Relaxed crystal structures

ScHf2Sn (Cmcm), relaxed in r2SCAN:
{"group": "Cmcm", "cell": {"a": 4.276, "b": 20.401, "c": 4.282}, "sites": [["Sc", "4c", 0, 0.1885, 0.25], ["Hf", "4c", 0, 0.553, 0.25], ["Hf", "4c", 0, 0.9446, 0.25], ["Sn", "4c", 0, 0.3344, 0.25]]}

ScHf2Sn (Cmcm), relaxed in r2SCAN:
{"group": "Cmcm", "cell": {"a": 6.193, "b": 11.082, "c": 5.083}, "sites": [["Sn", "4c", 0, 0.3323, 0.25], ["Sc", "4c", 0, 0.8258, 0.25], ["Hf", "8g", 0.2492, 0.0771, 0.25]]}

Sc2Hf3Ge4 (P21/c), relaxed in r2SCAN:
{"group": "P2_1/c", "cell": {"a": 7.252, "b": 7.248, "c": 6.994, "beta": 110.28}, "sites": [["Sc", "4e", 0.3131, 0.1735, 0.4404], ["Hf", "2a", 0, 0, 0], ["Hf", "4e", 0.2501, 0.6763, 0.2552], ["Ge", "4e", 0.0209, 0.136, 0.6391], ["Ge", "4e", 0.4177, 0.5291, 0.657]]}

Sc2Hf3Ge4 (P21/c), relaxed in r2SCAN:
{"group": "P2_1/c", "cell": {"a": 8.146, "b": 7.248, "c": 6.992, "beta": 123.36}, "sites": [["Hf", "4e", 0.2501, 0.1764, 0.4949], ["Hf", "2a", 0, 0, 0], ["Sc", "4e", 0.3131, 0.6735, 0.3725], ["Ge", "4e", -0.021, 0.1361, 0.6182], ["Ge", "4e", 0.4179, 0.4708, 0.7607]]}

Hf5Ge4 (P21/c), relaxed in r2SCAN:
{"group": "P2_1/c", "cell": {"a": 7.161, "b": 7.147, "c": 6.952, "beta": 110.11}, "sites": [["Hf", "4e", 0.3134, 0.1714, 0.4435], ["Hf", "2a", 0, 0, 0], ["Hf", "4e", 0.2525, 0.678, 0.2567], ["Ge", "4e", 0.0193, 0.1337, 0.637], ["Ge", "4e", 0.4198, 0.5285, 0.6559]]}
